Relaxed surfaces of ScTiN2 (R-3m)

Miller indices refer to the conventional cell with roughly a = 3.0 Å, c = 15.1 Å. A slab's termination, or an adsorbate's site, needn't be the most stable one. Unless it was free, the lattice is the bulk crystal's, which may come from another functional.

A (10-14) slab (14 N, 7 Sc and 7 Ti atoms), relaxed in PBEsol:
28
Lattice="3.0465 0 0 0 6.1276 0 0 0 27.9418" pbc="T T F"
Sc 1.523 1.577 7.505
N 0 3.204 7.46
N 0 6.106 7.499
Ti 1.523 4.659 7.653
N 1.523 1.517 9.647
N 1.523 4.682 9.6
Ti 0 0.069 9.675
Sc 0 3.072 9.677
N 0 0.07 11.783
Ti 1.523 1.542 11.791
Sc 1.523 4.615 11.807
N 0 3.026 11.866
N 1.523 1.592 13.933
Sc 0 0 13.971
Ti 0 3.064 13.971
N 1.523 4.535 14.009
Sc 1.523 1.513 16.135
N 0 3.101 16.076
Ti 1.523 4.585 16.151
N 0 6.058 16.159
N 1.523 1.445 18.342
Sc 0 3.056 18.265
N 1.523 4.61 18.294
Ti 0 6.059 18.267
Ti 1.523 1.469 20.289
N 0 0.021 20.443
Sc 1.523 4.551 20.436
N 0 2.923 20.482
